Relaxed structures: P21/m ZrS3(001) on Pm-3m SrTiO3(100)

5 cells of ZrS3(001) on 6 of SrTiO3(100), with [120] along [012]; the film is strained by +1.8% and −4.0% in the plane and +1.4% along its normal. The learned potential PET-MAD placed the film on the substrate, for up to three pairs of terminations. DFT then relaxed up to 6 Å on each side of the interface, with the rest of the substrate held and the rest of the film rigid, and the same atoms of each slab alone.

The interface (90 O, 90 S, 30 Sr, 30 Ti and 30 Zr atoms), relaxed in r2SCAN+rVV10:
270
Lattice="3.902 7.804 0 -7.804 7.804 0 0 0 60.48" pbc="T T F"
O 0.046 1.98 7.919
O -1.913 3.937 7.913
O -3.856 5.881 7.919
O 0.046 5.881 7.919
O -5.815 7.839 7.913
O -1.913 7.839 7.913
O 1.989 7.839 7.913
O -3.856 9.783 7.919
O 0.046 9.783 7.919
O -5.815 11.741 7.913
O -1.913 11.741 7.913
O -3.856 13.685 7.919
Ti -2.012 5.806 8.007
Ti 1.89 5.806 8.007
Ti -5.914 9.708 8.007
Ti -2.012 9.708 8.007
Ti 1.89 9.708 8.007
Ti -2.012 13.61 8.007
Sr -0.035 3.886 9.747
Sr -3.937 7.787 9.747
Sr -0.035 7.788 9.747
Sr 3.867 7.787 9.747
Sr -3.937 11.69 9.747
Sr -0.035 11.69 9.747
O -1.932 1.957 9.847
O -5.834 5.859 9.847
O -1.932 5.859 9.847
O 1.97 5.859 9.847
O -5.834 9.761 9.847
O -1.932 9.761 9.847
O 0.022 1.952 11.798
O -1.923 3.902 11.798
Ti -1.994 5.85 11.815
Ti 1.908 5.85 11.815
O -3.88 5.854 11.798
O 0.022 5.854 11.798
O -5.825 7.804 11.798
O -1.923 7.804 11.798
O 1.979 7.804 11.798
Ti -5.896 9.752 11.815
O -3.88 9.756 11.798
Ti -1.994 9.752 11.815
O 0.022 9.756 11.798
Ti 1.908 9.752 11.815
O -5.825 11.707 11.798
O -1.923 11.707 11.798
O -3.88 13.658 11.798
Ti -1.994 13.654 11.815
Sr 0 0 13.737
O -1.951 1.951 13.737
Sr -3.902 3.902 13.737
Sr 0 3.902 13.737
O -5.853 5.853 13.737
O -1.951 5.853 13.737
O 1.951 5.853 13.737
Sr -3.902 7.804 13.737
Sr 0 7.804 13.737
O -5.853 9.755 13.737
O -1.951 9.755 13.737
Sr -3.902 11.706 13.737
Ti -1.951 1.951 15.688
O 0 1.951 15.688
O -1.951 3.902 15.688
O 1.951 3.902 15.688
Ti -5.853 5.853 15.688
O -3.902 5.853 15.688
Ti -1.951 5.853 15.688
O 0 5.853 15.688
Ti 1.951 5.853 15.688
O -5.853 7.804 15.688
O -1.951 7.804 15.688
O 1.951 7.804 15.688
Ti -5.853 9.755 15.688
O -3.902 9.755 15.688
Ti -1.951 9.755 15.688
O 0 9.755 15.688
O -1.951 11.706 15.688
O -3.902 13.657 15.688
Sr 0 0 17.639
O -1.951 1.951 17.639
Sr -3.902 3.902 17.639
Sr 0 3.902 17.639
O -5.853 5.853 17.639
O -1.951 5.853 17.639
O 1.951 5.853 17.639
Sr -3.902 7.804 17.639
Sr 0 7.804 17.639
O -5.853 9.755 17.639
O -1.951 9.755 17.639
Sr -3.902 11.706 17.639
Ti -1.951 1.951 19.59
O 0 1.951 19.59
O -1.951 3.902 19.59
O 1.951 3.902 19.59
Ti -5.853 5.853 19.59
O -3.902 5.853 19.59
Ti -1.951 5.853 19.59
O 0 5.853 19.59
Ti 1.951 5.853 19.59
O -5.853 7.804 19.59
O -1.951 7.804 19.59
O 1.951 7.804 19.59
Ti -5.853 9.755 19.59
O -3.902 9.755 19.59
Ti -1.951 9.755 19.59
O 0 9.755 19.59
O -1.951 11.706 19.59
O -3.902 13.657 19.59
O -1.953 1.953 21.515
Sr -3.902 3.903 21.504
Sr -0.001 3.902 21.505
O 1.953 5.848 21.518
O -5.851 5.851 21.516
O -1.948 5.854 21.518
Sr -3.903 7.803 21.503
Sr 0.001 7.803 21.503
Sr 3.901 7.803 21.503
O -5.854 9.76 21.519
O -1.955 9.754 21.519
Sr -3.903 11.708 21.504
Ti -1.952 1.952 23.539
O -0.001 1.952 23.483
O -1.949 3.902 23.483
O 1.95 3.902 23.498
O -3.897 5.848 23.483
Ti -5.854 5.853 23.542
Ti -1.949 5.851 23.542
O 0.003 5.851 23.483
Ti 1.949 5.853 23.544
O -5.851 7.803 23.474
O -1.95 7.804 23.488
O 1.95 7.804 23.473
Ti -5.854 9.756 23.54
O -3.905 9.757 23.483
Ti -1.954 9.757 23.537
O -0.005 9.76 23.482
O -1.953 11.706 23.483
O -3.901 13.655 23.484
Sr -3.905 3.906 25.261
Sr -0.008 3.901 25.271
Sr -3.903 7.793 25.253
Sr 0.001 7.812 25.252
Sr -3.899 11.712 25.266
Sr -3.902 15.604 25.251
O -1.936 5.843 25.431
O -5.841 5.856 25.424
O 1.958 5.871 25.432
O -5.861 9.738 25.43
O -1.967 9.763 25.429
O 1.939 9.75 25.42
S -2.349 3.615 28.361
S 0.789 5.114 28.428
S -0.129 6.972 28.407
S -4.69 8.29 28.381
S 2.991 8.527 28.413
S -2.448 11.609 28.351
S -3.872 14.472 28.445
S -3.284 5.468 28.465
S -1.525 9.759 28.492
S -5.606 10.144 28.481
Zr -1.245 5.278 30.042
Zr 1.894 6.827 30.045
Zr -6.689 8.4 30.049
Zr -3.566 9.957 30.049
Zr -0.456 11.518 30.042
S -0.067 2.934 30.883
S -5.525 6.055 30.883
S -2.403 7.615 30.889
S 0.725 9.175 30.882
S -4.739 12.297 30.886
S -2.792 4.489 31.938
S 0.326 6.055 31.934
S 3.448 7.617 31.937
S -5.131 9.172 31.946
S -2.012 10.746 31.946
Zr -1.622 2.152 32.791
Zr 1.499 3.713 32.791
Zr -3.963 6.834 32.791
Zr -0.842 8.395 32.791
Zr -3.183 13.077 32.791
S 0.4 2.018 34.417
S -0.529 3.868 34.394
S -5.063 5.14 34.417
S 2.593 5.429 34.394
S -1.941 6.701 34.417
S -5.992 6.989 34.394
S 1.18 8.262 34.417
S -2.87 8.55 34.394
S 0.252 10.111 34.394
S -4.282 11.383 34.417
S -1.796 2.499 37.501
S 1.325 4.06 37.501
S -2.723 4.349 37.479
S 0.398 5.91 37.479
S -4.138 7.181 37.501
S 3.52 7.471 37.479
S -1.016 8.742 37.501
S -5.065 9.032 37.479
S -1.943 10.592 37.479
S -3.357 13.424 37.501
Zr -0.705 4.215 39.106
Zr 2.416 5.776 39.106
Zr -6.168 7.337 39.106
Zr -3.046 8.898 39.106
Zr 0.075 10.458 39.106
S 0.467 1.873 39.962
S -4.995 4.995 39.962
S -1.874 6.556 39.962
S 1.248 8.117 39.962
S -4.215 11.238 39.962
S -2.265 3.433 41.006
S 0.856 4.994 41.006
S -4.606 8.115 41.006
S -1.485 9.676 41.006
S -3.826 14.359 41.006
Zr -1.092 1.091 41.863
Zr -3.433 5.773 41.863
Zr -0.311 7.334 41.863
Zr -5.774 10.455 41.863
Zr -2.652 12.016 41.863
S 0.002 2.807 43.466
S -1.41 5.64 43.489
S -5.461 5.928 43.466
S 1.711 7.2 43.489
S -2.339 7.489 43.466
S -6.873 8.761 43.489
S 0.782 9.05 43.466
S -3.752 10.322 43.489
S -0.63 11.883 43.489
S -4.681 12.171 43.466
S -1.266 1.438 46.572
S -2.193 3.288 46.551
S 0.929 4.849 46.551
S -3.607 6.12 46.572
S -0.485 7.681 46.572
S -4.534 7.97 46.551
S -1.412 9.531 46.551
S -5.948 10.802 46.572
S -2.827 12.363 46.572
S -3.754 14.214 46.551
Zr -0.175 3.154 48.178
Zr -5.638 6.276 48.178
Zr -2.516 7.836 48.178
Zr 0.606 9.397 48.178
Zr -4.857 12.519 48.178
S -1.345 5.494 49.041
S 1.776 7.055 49.041
S -6.808 8.616 49.041
S -3.687 10.176 49.041
S -0.565 11.737 49.041
S -1.736 2.373 50.071
S 1.385 3.934 50.071
S -4.077 7.056 50.071
S -0.956 8.616 50.071
S -3.297 13.299 50.071
Zr -2.906 4.714 50.939
Zr 0.215 6.275 50.939
Zr 3.337 7.836 50.939
Zr -5.247 9.397 50.939
Zr -2.126 10.957 50.939
S 0.53 1.74 52.554
S -0.882 4.573 52.563
S 2.24 6.134 52.563
S -1.812 6.423 52.554
S -6.345 7.695 52.563
S 1.31 7.983 52.554
S -3.223 9.255 52.563
S -0.102 10.816 52.563
S -4.153 11.105 52.554
S -1.031 12.666 52.554

The strained slab of P21/m ZrS3(001) alone (90 S and 30 Zr atoms), relaxed in r2SCAN+rVV10:
120
Lattice="3.902 7.804 0 -7.804 7.804 0 0 0 38.4" pbc="T T F"
S -2.33 3.567 7.141
S 0.792 5.127 7.142
S -3.259 5.42 7.145
S -0.137 6.981 7.144
S -4.671 8.249 7.142
S 2.984 8.542 7.144
S -1.55 9.809 7.142
S -5.6 10.103 7.145
S -2.478 11.663 7.144
S -3.891 14.492 7.142
Zr -1.233 5.273 8.753
Zr 1.889 6.833 8.754
Zr -6.696 8.394 8.753
Zr -3.574 9.955 8.753
Zr -0.452 11.516 8.753
S -0.062 2.931 9.606
S -5.525 6.053 9.606
S -2.403 7.613 9.606
S 0.719 9.174 9.606
S -4.744 12.296 9.606
S -2.794 4.493 10.655
S 0.328 6.053 10.655
S 3.449 7.614 10.655
S -5.135 9.175 10.655
S -2.014 10.736 10.655
Zr -1.623 2.15 11.506
Zr 1.498 3.711 11.506
Zr -3.964 6.832 11.506
Zr -0.843 8.393 11.506
Zr -3.184 13.076 11.506
S 0.399 2.017 13.133
S -0.53 3.866 13.11
S -5.064 5.138 13.133
S 2.592 5.427 13.11
S -1.942 6.699 13.133
S -5.992 6.988 13.11
S 1.18 8.26 13.133
S -2.871 8.548 13.11
S 0.251 10.109 13.11
S -4.283 11.382 13.133
S -1.797 2.497 16.216
S 1.324 4.058 16.216
S -2.724 4.348 16.194
S 0.397 5.908 16.194
S -4.138 7.179 16.216
S 3.519 7.469 16.194
S -1.017 8.74 16.216
S -5.066 9.03 16.194
S -1.944 10.591 16.194
S -3.358 13.423 16.216
Zr -0.706 4.213 17.821
Zr 2.415 5.774 17.821
Zr -6.169 7.335 17.821
Zr -3.047 8.896 17.821
Zr 0.074 10.457 17.821
S 0.467 1.872 18.677
S -1.875 6.554 18.677
S 1.247 8.115 18.677
S -4.216 11.236 18.677
S -1.094 12.797 18.677
S -2.266 3.431 19.722
S 0.855 4.992 19.722
S -4.607 8.114 19.722
S -1.486 9.675 19.722
S -3.827 14.357 19.722
Zr -3.434 5.771 20.578
Zr -0.312 7.332 20.578
Zr 2.809 8.893 20.578
Zr -5.775 10.454 20.578
Zr -2.653 12.014 20.578
S 0.001 2.805 22.181
S -1.411 5.638 22.204
S -5.462 5.926 22.181
S 1.71 7.199 22.204
S -2.34 7.487 22.181
S -6.874 8.759 22.204
S 0.781 9.048 22.181
S -3.753 10.32 22.204
S -0.631 11.881 22.204
S -4.681 12.169 22.181
S -1.267 1.436 25.288
S -2.194 3.286 25.266
S 0.928 4.847 25.266
S -3.608 6.118 25.288
S -0.486 7.679 25.288
S -4.535 7.969 25.266
S -1.413 9.53 25.266
S -5.949 10.801 25.288
S -2.827 12.361 25.288
S -3.754 14.212 25.266
Zr -0.176 3.152 26.893
Zr -5.638 6.274 26.893
Zr -2.517 7.835 26.893
Zr 0.605 9.395 26.893
Zr -4.858 12.517 26.893
S -1.346 5.492 27.757
S 1.775 7.053 27.757
S -6.809 8.614 27.757
S -3.688 10.175 27.757
S -0.566 11.735 27.757
S -1.737 2.372 28.786
S 1.385 3.932 28.786
S -4.078 7.054 28.786
S -0.957 8.615 28.786
S -3.298 13.297 28.786
Zr -2.907 4.713 29.654
Zr 0.215 6.273 29.654
Zr 3.336 7.834 29.654
Zr -5.248 9.395 29.654
Zr -2.127 10.956 29.654
S 0.529 1.738 31.269
S -0.883 4.571 31.278
S 2.239 6.132 31.278
S -1.813 6.421 31.269
S -6.346 7.693 31.278
S 1.309 7.982 31.269
S -3.224 9.254 31.278
S -0.103 10.815 31.278
S -4.154 11.103 31.269
S -1.032 12.664 31.269

The interface (90 O, 90 S, 30 Sr, 30 Ti and 30 Zr atoms), relaxed in r2SCAN+rVV10:
270
Lattice="3.902 7.804 0 -7.804 7.804 0 0 0 57.6" pbc="T T F"
O -1.954 5.85 6.525
O 1.948 5.85 6.525
O -5.856 9.752 6.525
O -1.954 9.752 6.525
O 1.948 9.752 6.525
O -1.954 13.654 6.525
Sr -3.898 3.904 6.734
Sr 0.004 3.904 6.734
Sr -7.8 7.806 6.734
Sr -3.898 7.806 6.734
Sr 0.004 7.806 6.734
Sr -3.898 11.708 6.734
Ti -1.95 1.952 8.426
Ti -5.852 5.854 8.426
Ti -1.95 5.854 8.426
Ti 1.952 5.854 8.426
Ti -5.852 9.756 8.426
Ti -1.95 9.756 8.426
O -0.001 1.949 8.471
O -1.952 3.9 8.47
O 1.95 3.9 8.47
O -3.903 5.851 8.471
O -0.001 5.851 8.471
O -5.854 7.802 8.47
O -1.952 7.802 8.47
O 1.95 7.802 8.47
O -3.903 9.753 8.471
O -0.001 9.753 8.471
O -1.952 11.704 8.47
O -3.903 13.655 8.471
O -1.952 5.851 10.437
O 1.95 5.851 10.437
O -5.854 9.753 10.437
O -1.952 9.753 10.437
O 1.95 9.753 10.437
O -1.952 13.655 10.437
Sr -3.9 3.903 10.479
Sr 0.002 3.903 10.479
Sr -7.802 7.805 10.479
Sr -3.9 7.805 10.479
Sr 0.002 7.805 10.479
Sr -3.9 11.707 10.479
Ti -1.951 1.951 12.372
O 0 1.951 12.372
O -1.951 3.902 12.372
O 1.951 3.902 12.372
Ti -5.853 5.853 12.372
O -3.902 5.853 12.372
Ti -1.951 5.853 12.372
O 0 5.853 12.372
Ti 1.951 5.853 12.372
O -5.853 7.804 12.372
O -1.951 7.804 12.372
O 1.951 7.804 12.372
Ti -5.853 9.755 12.372
O -3.902 9.755 12.372
Ti -1.951 9.755 12.372
O 0 9.755 12.372
O -1.951 11.706 12.372
O -3.902 13.657 12.372
Sr 0 0 14.323
O -1.951 1.951 14.323
Sr -3.902 3.902 14.323
Sr 0 3.902 14.323
O -5.853 5.853 14.323
O -1.951 5.853 14.323
O 1.951 5.853 14.323
Sr -3.902 7.804 14.323
Sr 0 7.804 14.323
O -5.853 9.755 14.323
O -1.951 9.755 14.323
Sr -3.902 11.706 14.323
Ti -1.951 1.951 16.274
O 0 1.951 16.274
O -1.951 3.902 16.274
O 1.951 3.902 16.274
Ti -5.853 5.853 16.274
O -3.902 5.853 16.274
Ti -1.951 5.853 16.274
O 0 5.853 16.274
Ti 1.951 5.853 16.274
O -5.853 7.804 16.274
O -1.951 7.804 16.274
O 1.951 7.804 16.274
Ti -5.853 9.755 16.274
O -3.902 9.755 16.274
Ti -1.951 9.755 16.274
O 0 9.755 16.274
O -1.951 11.706 16.274
O -3.902 13.657 16.274
Sr 0 0 18.225
O -1.951 1.951 18.225
Sr -3.902 3.902 18.225
Sr 0 3.902 18.225
O -5.853 5.853 18.225
O -1.951 5.853 18.225
O 1.951 5.853 18.225
Sr -3.902 7.804 18.225
Sr 0 7.804 18.225
O -5.853 9.755 18.225
O -1.951 9.755 18.225
Sr -3.902 11.706 18.225
O -1.962 3.893 20.138
O 1.937 3.893 20.144
Ti -1.934 5.869 20.15
Ti 1.969 5.87 20.146
Ti -1.928 9.778 20.147
O -1.962 11.696 20.146
O -0.012 1.937 20.161
Ti -1.928 1.976 20.153
O -3.91 5.843 20.161
O -0.006 5.845 20.164
Ti -5.837 5.872 20.151
O -5.864 7.794 20.177
O -1.964 7.794 20.179
O 1.94 7.793 20.182
O -3.916 9.743 20.158
O -0.014 9.74 20.163
Ti -5.829 9.778 20.151
O -3.908 13.646 20.153
O -1.965 1.983 22.119
O -1.948 5.797 22.116
O 1.976 5.797 22.115
O -5.869 9.775 22.122
O -1.979 9.776 22.117
O -1.95 13.61 22.119
Sr 0 0.026 22.218
Sr -3.897 3.927 22.224
Sr 0.013 3.915 22.223
Sr -3.897 7.817 22.218
Sr 0.002 7.824 22.215
Sr -3.892 11.727 22.225
O -0.041 1.913 24.032
Ti -1.906 2.014 23.973
O -3.876 5.824 24.024
O 0.036 5.808 23.997
Ti -5.896 5.912 23.97
Ti -1.985 5.892 23.964
Ti 1.916 5.902 23.951
O -5.858 7.766 23.989
O -1.939 7.757 23.996
O 1.936 7.767 23.985
O -3.93 9.697 24.031
O -0.043 9.729 24.005
Ti -5.797 9.801 23.973
Ti -1.905 9.812 23.957
O -3.882 13.64 24.035
O -1.956 3.866 24.094
O -5.843 11.657 24.092
O -1.966 11.67 24.083
S -1.196 6.126 26.866
S -5.163 6.261 26.887
S -6.558 9.252 26.886
S 1.183 9.386 26.865
S -4.202 4.433 27.048
S -3.44 10.736 26.993
S -4.378 12.576 26.993
S 0.282 3.275 27.053
S 2.05 7.518 27.064
S -2.068 7.993 27.073
Zr -0.763 1.496 28.582
Zr -3.154 6.208 28.583
Zr -0.008 7.756 28.577
Zr -5.466 10.886 28.594
Zr -2.354 12.428 28.593
S -1.959 3.852 29.434
S 1.156 5.418 29.443
S -4.312 8.534 29.439
S -1.171 10.091 29.443
S -3.507 14.777 29.438
S 0.772 2.287 30.493
S -4.69 5.419 30.493
S -1.564 6.965 30.475
S 1.548 8.545 30.475
S -3.91 11.657 30.504
Zr -0.399 4.632 31.34
Zr 2.723 6.192 31.34
Zr -5.861 7.753 31.34
Zr -2.74 9.314 31.34
Zr 0.382 10.875 31.34
S -0.085 0.104 32.943
S -2.427 4.787 32.943
S 0.695 6.348 32.943
S -4.768 9.469 32.943
S -1.646 11.03 32.943
S -1.498 2.938 32.966
S 1.624 4.498 32.966
S -3.839 7.62 32.966
S -0.717 9.181 32.966
S -3.059 13.863 32.966
S 0.842 2.147 36.028
S -4.621 5.268 36.028
S -1.5 6.829 36.028
S 1.622 8.39 36.028
S -3.841 11.511 36.028
S -0.573 4.979 36.05
S 2.549 6.539 36.05
S -6.035 8.1 36.05
S -2.914 9.661 36.05
S 0.208 11.222 36.05
Zr -0.262 0.452 37.655
Zr -2.603 5.134 37.655
Zr 0.518 6.695 37.655
Zr -4.944 9.817 37.655
Zr -1.823 11.377 37.655
S -1.43 2.792 38.511
S 1.691 4.353 38.511
S -3.772 7.475 38.511
S -0.65 9.036 38.511
S -2.991 13.718 38.511
S -4.163 4.352 39.556
S -1.042 5.913 39.556
S 2.08 7.474 39.556
S -6.504 9.034 39.556
S -3.383 10.595 39.556
Zr 0.132 3.57 40.412
Zr -5.331 6.692 40.412
Zr -2.209 8.253 40.412
Zr 0.913 9.814 40.412
Zr -4.55 12.935 40.412
S -0.967 1.876 42.038
S -1.896 3.725 42.015
S 1.226 5.286 42.015
S -3.308 6.559 42.038
S -0.187 8.119 42.038
S -4.237 8.408 42.015
S -1.116 9.969 42.015
S -5.649 11.241 42.038
S -2.528 12.802 42.038
S -3.457 14.651 42.015
S -0.042 3.917 45.122
S -4.091 4.207 45.1
S -0.969 5.768 45.1
S -5.505 7.039 45.122
S 2.153 7.329 45.1
S -2.383 8.6 45.122
S -6.432 8.889 45.1
S 0.738 10.161 45.122
S -3.31 10.45 45.1
S -4.724 13.282 45.122
Zr -2.072 4.073 46.727
Zr 1.049 5.634 46.727
Zr -4.414 8.755 46.727
Zr -1.292 10.316 46.727
Zr -3.633 14.998 46.727
S -0.902 1.731 47.591
S -3.243 6.413 47.591
S -0.122 7.974 47.591
S -5.585 11.095 47.591
S -2.463 12.656 47.591
S -0.512 4.853 48.62
S 2.609 6.414 48.62
S -5.975 7.975 48.62
S -2.853 9.535 48.62
S 0.268 11.096 48.62
Zr 0.659 2.512 49.488
Zr -4.804 5.633 49.488
Zr -1.682 7.194 49.488
Zr 1.439 8.755 49.488
Zr -4.024 11.876 49.488
S -0.439 0.81 51.112
S -1.368 2.659 51.103
S 1.753 4.22 51.103
S -2.78 5.492 51.112
S 0.342 7.053 51.112
S -3.709 7.341 51.103
S -0.588 8.902 51.103
S -5.121 10.174 51.112
S -1.999 11.735 51.112
S -2.929 13.585 51.103
